Relaxed structures from a DFT study of an O dangling bond (backed by one Si) near the interface of SiO2 on Si(001) under 1.5% biaxial tension

They can include metastable forms and reference structures, such as a clean host or a free molecule. Learned potentials proposed many of the starting structures, and made any amorphous part.

A periodic cell (H5O69Si133, charge -1), relaxed in r2SCAN:
207
Lattice="11.0519 0 0 0 11.0519 0 0.5807 0.1501 29.684" pbc="T T T"
O 2.857 8.33 0.154
O 8.429 2.761 0.283
Si 4.455 4.171 0.593
Si 1.699 7.218 0.577
Si 3.984 9.463 0.607
Si 1.307 1.294 0.677
Si 9.298 9.254 0.702
Si 7.349 1.609 0.779
Si 7.58 7.513 0.754
Si 9.526 3.848 0.882
Si 2.875 5.507 1.813
Si 2.859 0.034 1.944
Si 0.092 8.327 1.929
Si 5.665 8.345 1.905
Si 5.736 2.821 2.028
Si 8.409 5.617 1.98
Si 0.047 2.656 2.133
Si 8.43 11.015 2.056
Si 4.29 6.877 3.221
Si 4.281 1.407 3.288
Si 1.51 4.152 3.266
Si 9.856 6.899 3.34
Si 1.467 9.709 3.307
Si 7.049 4.234 3.376
Si 6.952 9.72 3.36
Si 9.781 1.29 3.471
Si 2.892 2.786 4.636
Si 2.893 8.282 4.583
Si 8.403 8.3 4.641
Si 5.617 0.046 4.705
Si 8.412 2.783 4.697
Si 0.165 5.517 4.676
Si 5.624 5.562 4.687
Si 0.14 11.014 4.763
Si 1.52 1.4 6.023
Si 7.017 1.418 6.04
Si 9.822 4.142 6.025
Si 4.258 4.162 6.017
Si 1.539 6.918 5.998
Si 7.031 6.933 6.018
Si 9.772 9.646 6.049
Si 4.239 9.668 5.993
Si 8.421 5.529 7.346
Si 5.642 2.794 7.372
Si 11.188 2.762 7.383
Si 2.895 5.543 7.375
Si 5.64 8.315 7.359
Si 11.181 8.27 7.355
Si 2.88 11.055 7.357
Si 8.404 11.068 7.375
Si 4.261 1.398 8.69
Si 9.793 1.386 8.737
Si 1.519 4.146 8.72
Si 7.044 4.161 8.714
Si 4.279 6.927 8.729
Si 9.808 6.89 8.701
Si 1.492 9.672 8.702
Si 7.01 9.697 8.719
Si 8.408 8.278 10.017
Si 2.911 2.769 10.063
Si 8.408 2.779 10.082
Si 5.676 5.541 10.066
Si 11.182 5.511 10.055
Si 2.878 8.314 10.065
Si 11.179 11.041 10.069
Si 5.623 11.099 10.051
Si 1.536 1.373 11.399
Si 6.98 1.421 11.423
Si 4.307 4.153 11.415
Si 9.812 4.153 11.429
Si 1.516 6.884 11.395
Si 7.06 6.919 11.416
Si 9.768 9.638 11.374
Si 4.244 9.735 11.405
Si 11.218 2.748 12.721
Si 2.943 5.538 12.747
Si 11.127 8.217 12.709
Si 5.651 8.347 12.681
Si 8.34 11.012 12.671
Si 8.44 5.538 12.798
Si 2.885 11.089 12.826
Si 5.648 2.818 12.852
Si 9.746 1.332 13.92
Si 1.446 9.582 14.006
Si 1.576 4.123 14.068
Si 4.329 6.996 14.053
Si 6.987 9.671 14.095
Si 4.267 1.44 14.238
Si 7.072 4.217 14.21
Si 9.81 6.892 14.194
Si 11.036 10.919 15.245
Si 8.521 2.713 15.378
Si 11.267 5.455 15.442
Si 2.85 8.287 15.378
Si 5.825 5.841 15.489
Si 8.374 8.32 15.473
Si 5.671 11.069 15.51
Si 3.082 3.038 15.588
O 1.045 0.895 15.955
Si 10.281 3.678 16.632
Si 7.386 1.166 16.75
Si 4.257 4.709 16.701
Si 1.803 6.647 16.742
Si 4.091 9.755 16.706
Si 9.518 9.902 16.733
Si 0.846 2.032 17.1
O 2.358 2.643 17.052
Si 7.011 7.224 17.059
O 8.465 11.071 17.247
O 3.041 5.69 17.252
H 3.187 10.684 17.443
O 5.088 4.049 17.932
O 6.854 2.048 18.012
H 9.863 4.075 17.99
O 1.03 7.296 18.021
O 10.117 9.104 18.033
Si 5.486 8.647 18.179
O 0.377 1.254 18.425
O 7.636 4.526 18.648
Si 6.397 3.459 18.679
O 9.654 6.545 18.731
Si 10.727 7.778 18.766
Si 8.085 6.084 18.926
O 6.118 9.928 19.002
O 4.88 7.618 19.306
Si 11.166 1.226 20.032
O 5.945 3.166 20.175
O 9.547 1.118 20.297
O 11.133 8.233 20.258
O 4.877 0.775 20.512
O 7.828 6.327 20.518
Si 5.803 10.515 20.497
O 0.761 2.54 20.634
O 0.733 10.855 20.551
O 3.356 2.88 20.771
Si 4.65 7.772 20.919
Si 4.823 2.328 21.012
O 1.76 4.921 21.141
O 7.233 10.923 21.107
O 3.133 7.313 21.22
Si 11.116 9.543 21.224
O 5.007 9.326 21.281
Si 8.768 0.223 21.414
Si 1.932 3.282 21.56
O 9.559 9.868 21.552
O 5.66 6.841 21.759
Si 2.44 6.064 22.037
Si 7.11 6.18 21.979
O 5.396 2.469 22.525
O 7.021 4.636 22.477
O 0.843 9.206 22.589
O 8.822 1.04 22.794
O 3.664 5.376 22.835
O 1.893 2.961 23.062
O 1.427 6.712 23.127
O 7.88 7.036 23.125
Si 6.277 3.505 23.398
Si 0.737 8.041 23.705
O 10.244 7.728 24.004
Si 8.236 1.267 24.269
O 7.325 2.608 24.262
Si 4.024 5.222 24.378
Si 8.774 7.298 24.45
O 5.339 4.286 24.455
O 7.39 10.979 24.696
O 4.373 6.709 24.947
O 1.417 8.547 25.075
O 9.508 1.504 25.242
O 2.789 4.639 25.214
O 8.856 5.897 25.284
O 8.18 8.512 25.378
O 5.658 8.963 25.494
H 2.904 10.576 25.456
Si 7.1 9.7 25.659
O 0.845 2.761 25.867
Si 4.763 7.745 26.11
Si 2.264 9.44 26.123
Si 10.419 2.279 26.325
Si 2.127 3.655 26.279
O 9.594 3.644 26.719
Si 9.187 5.223 26.718
O 3.428 8.448 26.735
O 3.304 2.698 26.876
O 5.553 4.164 27.123
O 5.61 6.876 27.22
O 7.111 10.339 27.166
O 1.253 10.045 27.263
O 5.493 1.455 27.438
O 10.44 6.064 27.359
O 10.651 1.161 27.51
O 1.682 4.659 27.48
Si 4.713 2.866 27.633
O 7.836 5.396 27.604
Si 6.233 5.484 27.791
Si 6.28 0.24 28.178
Si 11.299 10.893 28.212
Si 0.638 5.567 28.275
O 10.161 9.883 28.819
O 1.458 6.802 28.948
H 7.876 7.407 29.008
O 5.215 10.352 28.978
O 7.329 0.954 29.181
O 4.482 3.187 29.221
H 2.436 2.353 29.348
O 11.034 4.619 29.399
O 5.913 5.406 29.394
O 1.022 0.307 29.559

A periodic cell (H5O69Si133, charge -1), relaxed in r2SCAN:
207
Lattice="11.0519 0 0 0 11.0519 0 0.5807 0.1501 29.684" pbc="T T T"
O 2.871 8.324 0.155
O 8.453 2.756 0.259
Si 4.475 4.176 0.611
Si 1.711 7.216 0.583
Si 3.997 9.456 0.61
Si 1.33 1.284 0.674
Si 7.601 7.514 0.734
Si 9.316 9.263 0.688
Si 7.366 1.613 0.764
Si 9.571 3.83 0.847
Si 2.887 5.506 1.819
Si 2.879 0.031 1.946
Si 8.448 5.613 1.943
Si 0.106 8.335 1.925
Si 5.684 8.338 1.897
Si 5.764 2.826 2.031
Si 8.439 11.017 2.047
Si 0.06 2.638 2.131
Si 4.305 6.878 3.22
Si 4.3 1.41 3.285
Si 1.519 4.145 3.262
Si 9.87 6.901 3.327
Si 1.481 9.712 3.307
Si 7.084 4.241 3.362
Si 6.963 9.718 3.352
Si 9.786 1.287 3.471
Si 2.904 2.784 4.633
Si 2.904 8.282 4.581
Si 8.413 8.298 4.632
Si 5.629 0.044 4.701
Si 8.425 2.785 4.696
Si 0.174 5.515 4.668
Si 5.645 5.561 4.676
Si 0.148 11.014 4.762
Si 1.527 1.402 6.02
Si 7.024 1.421 6.037
Si 9.831 4.145 6.024
Si 4.272 4.164 6.008
Si 1.547 6.917 5.991
Si 7.039 6.936 6.014
Si 9.779 9.645 6.044
Si 4.247 9.671 5.992
Si 8.426 5.531 7.344
Si 5.647 2.795 7.369
Si 11.195 2.765 7.382
Si 2.904 5.543 7.368
Si 5.645 8.316 7.356
Si 11.186 8.269 7.351
Si 2.885 11.056 7.355
Si 8.41 11.069 7.371
Si 4.262 1.402 8.688
Si 9.796 1.389 8.734
Si 1.525 4.15 8.716
Si 7.045 4.165 8.712
Si 4.281 6.93 8.727
Si 9.811 6.894 8.699
Si 1.493 9.674 8.699
Si 7.013 9.701 8.716
Si 5.622 0.05 10.048
Si 8.409 8.281 10.014
Si 2.91 2.772 10.062
Si 8.407 2.781 10.08
Si 5.676 5.543 10.066
Si 11.184 5.514 10.052
Si 2.876 8.316 10.063
Si 11.178 11.042 10.067
Si 1.531 1.378 11.397
Si 6.976 1.425 11.422
Si 4.303 4.156 11.415
Si 9.808 4.159 11.425
Si 1.511 6.89 11.396
Si 7.057 6.926 11.414
Si 9.764 9.643 11.375
Si 4.24 9.741 11.402
Si 11.207 2.751 12.718
Si 2.939 5.543 12.746
Si 11.118 8.221 12.711
Si 5.647 8.356 12.678
Si 8.33 11.014 12.674
Si 8.435 5.543 12.795
Si 2.879 11.093 12.824
Si 5.641 2.819 12.853
Si 9.731 1.339 13.922
Si 4.326 7.005 14.048
Si 1.439 9.589 14.005
Si 1.562 4.13 14.06
Si 6.972 9.68 14.104
Si 4.259 1.44 14.243
Si 7.063 4.225 14.206
Si 9.792 6.903 14.198
Si 11.018 10.921 15.242
Si 8.499 2.718 15.383
Si 11.255 5.464 15.434
Si 2.848 8.296 15.37
Si 5.821 5.851 15.483
Si 8.345 8.322 15.487
Si 5.655 11.072 15.531
Si 3.068 3.044 15.576
O 1.026 0.896 15.958
Si 10.261 3.692 16.622
Si 4.246 4.717 16.677
Si 1.797 6.657 16.724
Si 4.08 9.748 16.728
Si 9.495 9.91 16.733
Si 7.366 1.179 16.774
O 2.341 2.654 17.044
Si 0.827 2.047 17.083
Si 6.981 7.227 17.082
O 3.033 5.697 17.223
O 8.454 11.086 17.256
H 3.16 10.683 17.438
O 5.075 4.043 17.9
H 9.84 4.08 17.983
O 1.021 7.328 17.982
O 10.099 9.119 18.032
O 6.845 2.053 18.051
Si 5.438 8.625 18.239
O 0.371 1.284 18.425
Si 6.356 3.467 18.696
O 7.6 4.53 18.702
O 9.659 6.55 18.707
Si 10.727 7.79 18.749
Si 8.087 6.091 18.93
O 6.085 9.911 19.046
O 4.814 7.612 19.356
Si 11.132 1.242 20.018
O 5.815 3.188 20.171
O 11.158 8.259 20.227
O 9.522 1.124 20.296
O 2.134 5.078 20.5
O 7.878 6.369 20.518
O 4.881 0.756 20.583
O 0.698 2.594 20.623
Si 5.782 10.473 20.553
O 0.73 10.905 20.575
O 3.256 2.705 20.966
Si 4.579 7.73 20.993
Si 4.797 2.301 21.073
O 7.224 10.897 21.144
Si 1.882 3.583 21.171
Si 11.136 9.55 21.211
O 4.976 9.3 21.333
Si 8.763 0.198 21.411
O 3.111 7.266 21.369
O 9.568 9.853 21.516
O 5.702 6.85 21.76
Si 2.368 5.811 22.03
Si 7.144 6.198 21.969
O 7.095 4.63 22.417
O 5.402 2.509 22.564
O 1.592 4.212 22.603
O 0.856 9.22 22.576
O 8.867 1.005 22.797
O 3.774 5.356 22.793
O 1.366 6.662 23.042
O 7.91 7.033 23.134
Si 6.35 3.542 23.382
Si 0.769 8.003 23.649
O 10.266 7.773 24.01
O 7.384 2.615 24.23
Si 8.267 1.258 24.262
Si 4.097 5.219 24.335
Si 8.808 7.314 24.449
O 5.479 4.374 24.455
O 7.403 10.986 24.7
O 4.319 6.695 24.98
O 1.485 8.491 25.02
O 2.907 4.459 25.115
O 9.543 1.503 25.235
O 8.897 5.915 25.291
O 8.195 8.519 25.382
H 2.895 10.566 25.415
O 5.669 8.949 25.476
Si 7.105 9.696 25.653
O 0.876 2.763 25.805
Si 4.762 7.745 26.108
Si 2.268 9.418 26.081
Si 10.451 2.289 26.31
Si 2.152 3.661 26.261
O 9.642 3.659 26.707
Si 9.188 5.229 26.723
O 3.445 8.474 26.741
O 3.253 2.69 26.969
O 5.497 4.165 27.131
O 5.615 6.878 27.216
O 1.235 10.026 27.202
O 7.101 10.34 27.159
O 1.675 4.769 27.344
O 5.476 1.454 27.442
O 10.395 6.084 27.431
O 10.703 1.184 27.499
O 7.813 5.352 27.575
Si 4.694 2.858 27.67
Si 6.216 5.475 27.781
Si 6.278 0.242 28.175
Si 11.33 10.892 28.184
Si 0.643 5.576 28.261
O 10.18 9.908 28.809
O 1.464 6.792 28.962
H 7.887 7.41 28.989
O 5.224 10.353 28.985
O 7.334 0.964 29.166
O 4.505 3.17 29.262
H 2.448 2.376 29.372
O 11.125 4.536 29.357
O 5.917 5.406 29.39
O 1.091 0.29 29.514

A periodic cell (H5O69Si133, charge -1), relaxed in r2SCAN:
207
Lattice="11.0519 0 0 0 11.0519 0 0.5807 0.1501 29.684" pbc="T T T"
O 0.353 0.068 0.034
O 2.88 8.254 0.09
O 8.477 2.734 0.245
Si 4.384 4.106 0.487
Si 1.726 7.105 0.456
Si 3.999 9.393 0.556
Si 1.324 1.225 0.679
Si 7.588 7.467 0.712
Si 9.294 9.205 0.675
Si 7.373 1.617 0.761
Si 9.641 3.799 0.751
Si 2.891 5.468 1.787
Si 0.116 8.255 1.835
Si 8.481 5.569 1.876
Si 5.683 8.304 1.877
Si 2.896 11.024 1.913
Si 5.721 2.806 1.959
Si 8.444 10.991 2.019
Si 0.099 2.643 2.108
Si 4.307 6.845 3.194
Si 4.305 1.374 3.253
Si 1.534 4.137 3.258
Si 7.073 4.218 3.289
Si 9.88 6.864 3.284
Si 1.479 9.65 3.251
Si 6.965 9.698 3.329
Si 9.807 1.272 3.429
Si 2.919 2.76 4.612
Si 8.423 2.767 4.648
Si 5.666 5.542 4.646
Si 2.909 8.255 4.559
Si 8.427 8.276 4.599
Si 5.638 0.026 4.684
Si 0.179 5.503 4.656
Si 0.165 10.986 4.721
Si 1.541 1.382 6.003
Si 7.037 1.407 6.017
Si 4.29 4.146 5.988
Si 9.827 4.13 6.001
Si 1.551 6.904 5.984
Si 7.053 6.923 5.996
Si 9.79 9.631 6.018
Si 4.253 9.655 5.976
Si 8.44 5.525 7.34
Si 0.145 8.267 7.344
Si 5.661 8.309 7.348
Si 0.152 2.758 7.368
Si 5.664 2.786 7.36
Si 2.919 5.532 7.355
Si 2.904 11.049 7.354
Si 8.426 11.059 7.357
Si 4.287 1.398 8.698
Si 9.81 1.383 8.728
Si 1.533 4.155 8.719
Si 7.056 4.161 8.71
Si 4.29 6.925 8.721
Si 9.822 6.899 8.704
Si 1.503 9.674 8.698
Si 7.031 9.698 8.72
Si 8.43 8.291 10.036
Si 5.657 0.054 10.073
Si 2.924 2.775 10.067
Si 8.425 2.781 10.079
Si 5.689 5.548 10.067
Si 11.201 5.537 10.074
Si 2.888 8.319 10.064
Si 11.192 11.045 10.076
Si 1.54 1.386 11.409
Si 4.317 4.166 11.424
Si 9.815 4.166 11.429
Si 1.52 6.932 11.438
Si 7.067 6.932 11.426
Si 4.25 9.743 11.406
Si 9.786 9.658 11.413
Si 7.028 1.428 11.462
Si 11.215 2.768 12.729
Si 5.658 8.369 12.69
Si 2.952 5.56 12.758
Si 8.447 5.55 12.811
Si 11.147 8.287 12.797
Si 8.404 11.041 12.757
Si 2.896 11.103 12.835
Si 5.673 2.838 12.862
Si 9.817 1.379 14.044
Si 1.557 4.15 14.059
Si 4.333 7.019 14.064
Si 1.461 9.688 14.129
Si 6.979 9.696 14.122
Si 4.283 1.452 14.227
Si 7.083 4.234 14.243
Si 9.8 6.906 14.224
Si 2.864 8.301 15.407
Si 8.513 2.736 15.461
Si 3.045 3.025 15.541
Si 11.249 5.449 15.469
Si 5.795 5.839 15.51
Si 8.289 8.272 15.496
Si 11.007 10.947 15.469
Si 5.661 11.097 15.548
Si 10.261 3.704 16.729
Si 4.216 4.688 16.681
Si 1.791 6.652 16.739
Si 4.092 9.771 16.745
Si 9.397 9.847 16.739
O 0.657 0.651 16.755
Si 7.35 1.192 16.839
O 2.324 2.535 16.958
Si 6.951 7.21 17.106
O 3.002 5.66 17.259
O 8.409 11.06 17.3
Si 0.827 2.112 17.435
H 3.168 10.702 17.454
O 5.036 4.011 17.912
H 9.762 4.187 18.027
O 1.017 7.31 18.015
O 10.059 9.092 18.036
O 6.828 2.051 18.138
Si 5.461 8.677 18.249
O 9.65 6.53 18.707
Si 6.289 3.459 18.768
O 7.52 4.544 18.815
Si 10.706 7.781 18.754
Si 8.071 6.098 18.949
O 0.754 1.985 19.046
O 6.066 9.964 19.091
O 4.848 7.642 19.367
O 5.672 3.202 20.223
O 11.146 8.255 20.233
O 9.684 1.237 20.488
Si 11.325 1.374 20.473
O 7.915 6.47 20.526
Si 5.845 10.504 20.619
O 0.808 10.879 20.584
O 4.903 0.754 20.774
Si 4.692 7.73 20.992
O 7.312 10.961 21.114
Si 11.166 9.549 21.218
Si 4.87 2.294 21.304
O 3.175 7.228 21.303
O 5.096 9.27 21.395
Si 8.836 0.259 21.494
O 3.345 2.707 21.548
O 9.62 9.897 21.563
O 0.809 2.304 21.683
O 1.724 4.785 21.669
O 5.721 6.76 21.76
Si 7.227 6.227 21.984
Si 2 3.266 22.308
Si 2.535 6.062 22.269
O 7.294 4.652 22.395
O 0.903 9.175 22.566
O 5.701 2.503 22.673
O 8.88 1.014 22.901
O 3.821 5.346 22.916
O 7.923 7.111 23.147
O 1.599 6.791 23.364
Si 6.58 3.62 23.451
Si 0.785 8.117 23.785
O 2.104 3.286 23.911
O 10.294 7.75 24.022
Si 8.296 1.273 24.373
O 7.58 2.731 24.361
O 5.715 4.553 24.433
Si 4.329 5.39 24.439
Si 8.813 7.35 24.486
O 7.333 11.047 24.715
O 4.607 6.951 24.784
O 1.374 8.768 25.122
O 8.886 5.939 25.295
O 9.514 1.345 25.41
O 3.224 4.867 25.43
O 8.211 8.585 25.38
O 5.684 9.101 25.647
H 3 10.664 25.589
Si 2.158 3.586 25.704
Si 7.146 9.779 25.717
O 0.839 2.529 25.793
Si 4.811 7.82 26.123
Si 2.305 9.529 26.202
Si 10.456 2.23 26.396
O 3.287 2.662 26.569
O 9.627 3.633 26.674
Si 9.185 5.205 26.721
O 3.422 8.435 26.716
O 1.445 4.601 26.932
O 5.553 4.099 27.051
O 5.585 6.835 27.182
O 7.218 10.433 27.208
O 5.4 1.423 27.425
O 1.327 10.108 27.375
Si 4.593 2.849 27.482
O 10.37 6.059 27.454
O 7.801 5.343 27.554
O 10.663 1.195 27.667
Si 6.2 5.422 27.729
Si 0.7 5.413 28.06
Si 6.258 0.268 28.172
Si 11.293 10.892 28.295
O 1.613 6.574 28.809
O 10.149 9.83 28.79
O 5.239 10.295 28.937
H 7.854 7.383 28.969
O 4.304 3.226 29.071
O 7.263 1.014 29.187
H 2.398 2.164 29.228
O 11.214 4.41 29.238
O 5.872 5.346 29.331

A periodic cell (H5O69Si133, charge +1), relaxed in r2SCAN:
207
Lattice="11.0519 0 0 0 11.0519 0 0.5807 0.1501 29.684" pbc="T T T"
O 2.86 8.323 0.16
O 8.445 2.748 0.286
Si 4.459 4.167 0.574
Si 1.7 7.212 0.559
Si 3.992 9.453 0.593
Si 1.31 1.277 0.654
Si 7.583 7.493 0.731
Si 9.295 9.241 0.676
Si 7.357 1.599 0.755
Si 9.549 3.835 0.862
Si 2.882 5.499 1.818
Si 2.866 0.026 1.941
Si 0.092 8.325 1.929
Si 5.678 8.328 1.902
Si 5.742 2.814 2.025
Si 8.419 5.606 1.974
Si 0.072 2.643 2.13
Si 8.437 11 2.055
Si 4.295 6.869 3.21
Si 4.291 1.396 3.277
Si 1.52 4.145 3.261
Si 9.863 6.891 3.33
Si 1.475 9.701 3.292
Si 7.058 4.223 3.361
Si 6.959 9.706 3.353
Si 9.788 1.284 3.451
Si 2.903 2.773 4.64
Si 2.902 8.273 4.59
Si 8.413 8.287 4.648
Si 5.626 0.034 4.706
Si 8.42 2.771 4.701
Si 0.174 5.507 4.678
Si 5.636 5.554 4.689
Si 0.148 11.001 4.764
Si 1.524 1.393 6.016
Si 7.023 1.407 6.036
Si 9.827 4.137 6.02
Si 4.267 4.155 6.011
Si 1.544 6.91 5.994
Si 7.034 6.927 6.016
Si 9.778 9.641 6.046
Si 4.245 9.663 5.99
Si 5.654 2.782 7.38
Si 11.194 2.753 7.39
Si 2.905 5.532 7.383
Si 8.428 5.519 7.354
Si 5.645 8.308 7.368
Si 11.195 8.261 7.365
Si 2.888 11.045 7.365
Si 8.412 11.058 7.385
Si 4.26 1.398 8.691
Si 9.794 1.385 8.737
Si 1.52 4.143 8.719
Si 7.045 4.161 8.715
Si 4.279 6.926 8.73
Si 9.806 6.89 8.701
Si 1.494 9.671 8.705
Si 7.01 9.694 8.722
Si 8.411 8.273 10.027
Si 2.916 2.765 10.074
Si 8.412 2.774 10.096
Si 5.68 5.537 10.076
Si 11.187 5.506 10.063
Si 2.882 8.309 10.077
Si 11.182 11.037 10.079
Si 5.627 11.094 10.064
Si 1.53 1.378 11.402
Si 6.971 1.432 11.429
Si 4.301 4.159 11.42
Si 9.805 4.16 11.435
Si 1.508 6.888 11.398
Si 7.055 6.922 11.421
Si 9.761 9.644 11.379
Si 4.237 9.739 11.412
Si 11.22 2.749 12.736
Si 11.121 8.218 12.716
Si 5.65 8.347 12.694
Si 8.334 11.014 12.681
Si 2.938 5.542 12.757
Si 8.438 5.541 12.812
Si 2.882 11.091 12.836
Si 5.643 2.824 12.866
Si 9.724 1.353 13.923
Si 1.432 9.592 14.007
Si 1.564 4.14 14.077
Si 4.313 7.007 14.061
Si 6.975 9.682 14.106
Si 4.255 1.451 14.246
Si 7.059 4.23 14.22
Si 9.801 6.903 14.202
Si 11.022 10.931 15.246
Si 8.511 2.726 15.393
Si 2.84 8.301 15.388
Si 11.255 5.464 15.458
Si 5.817 5.857 15.498
Si 8.364 8.328 15.481
Si 5.657 11.077 15.522
Si 3.073 3.046 15.603
O 1.033 0.92 15.93
Si 10.269 3.689 16.649
Si 4.246 4.725 16.722
Si 4.076 9.768 16.718
Si 7.37 1.177 16.762
Si 1.79 6.662 16.755
Si 9.505 9.916 16.752
Si 0.834 2.035 17.1
O 2.346 2.649 17.06
Si 7.001 7.238 17.07
O 3.028 5.704 17.259
O 8.45 11.081 17.252
H 3.168 10.698 17.448
O 5.079 4.067 17.947
O 6.838 2.063 18.017
H 9.856 4.081 18.009
O 1.022 7.315 18.027
O 10.112 9.121 18.043
Si 5.475 8.661 18.196
O 11.41 1.228 18.403
O 7.628 4.54 18.65
Si 6.39 3.473 18.692
O 9.646 6.559 18.724
Si 10.719 7.792 18.778
Si 8.082 6.095 18.934
O 6.097 9.95 19.008
O 4.879 7.623 19.314
Si 11.15 1.213 20.012
O 5.94 3.174 20.186
O 9.539 1.12 20.293
O 11.126 8.24 20.268
O 4.868 0.783 20.541
O 7.824 6.349 20.518
Si 5.796 10.523 20.514
O 0.755 2.55 20.576
O 0.732 10.863 20.558
O 3.355 2.893 20.779
Si 4.653 7.773 20.932
Si 4.827 2.336 21.029
O 1.745 4.94 21.124
O 7.231 10.931 21.111
O 3.134 7.318 21.227
Si 11.115 9.55 21.237
O 5.013 9.324 21.294
Si 8.764 0.229 21.42
Si 1.911 3.308 21.478
O 9.56 9.878 21.564
O 5.651 6.825 21.767
Si 2.435 6.075 22.036
Si 7.112 6.183 21.982
O 5.376 2.499 22.545
O 7.045 4.633 22.461
O 0.85 9.21 22.596
O 8.823 1.056 22.794
O 3.639 5.337 22.823
O 1.805 2.951 22.997
O 1.424 6.71 23.129
O 7.872 7.042 23.128
Si 6.293 3.523 23.4
Si 0.734 8.041 23.709
O 10.242 7.726 23.997
Si 8.23 1.268 24.268
O 7.323 2.612 24.267
O 5.373 4.338 24.45
Si 4.024 5.222 24.368
Si 8.773 7.299 24.447
O 7.383 10.978 24.686
O 4.311 6.717 24.942
O 1.412 8.539 25.083
O 2.804 4.562 25.171
O 9.499 1.497 25.251
O 8.857 5.896 25.281
O 8.183 8.511 25.377
H 2.89 10.583 25.438
O 5.656 8.952 25.471
Si 7.095 9.693 25.64
O 0.838 2.751 25.858
Si 4.747 7.749 26.094
Si 2.261 9.447 26.115
Si 10.41 2.277 26.325
Si 2.121 3.641 26.274
O 9.597 3.646 26.726
Si 9.175 5.221 26.714
O 3.431 8.469 26.739
O 3.277 2.68 26.905
O 5.524 4.155 27.12
O 5.594 6.868 27.198
O 7.102 10.328 27.154
O 1.257 10.052 27.264
O 5.485 1.448 27.439
O 1.68 4.688 27.439
O 10.414 6.068 27.382
O 10.65 1.169 27.522
Si 4.698 2.853 27.634
O 7.817 5.381 27.594
Si 6.215 5.478 27.767
Si 6.281 0.232 28.16
Si 11.294 10.892 28.202
Si 0.633 5.569 28.257
O 10.154 9.874 28.804
O 1.456 6.8 28.943
H 7.872 7.382 28.989
O 5.224 10.346 28.98
O 7.335 0.944 29.167
O 4.478 3.17 29.23
H 2.432 2.324 29.314
O 11.068 4.601 29.393
O 5.901 5.407 29.38
O 1.002 0.288 29.573
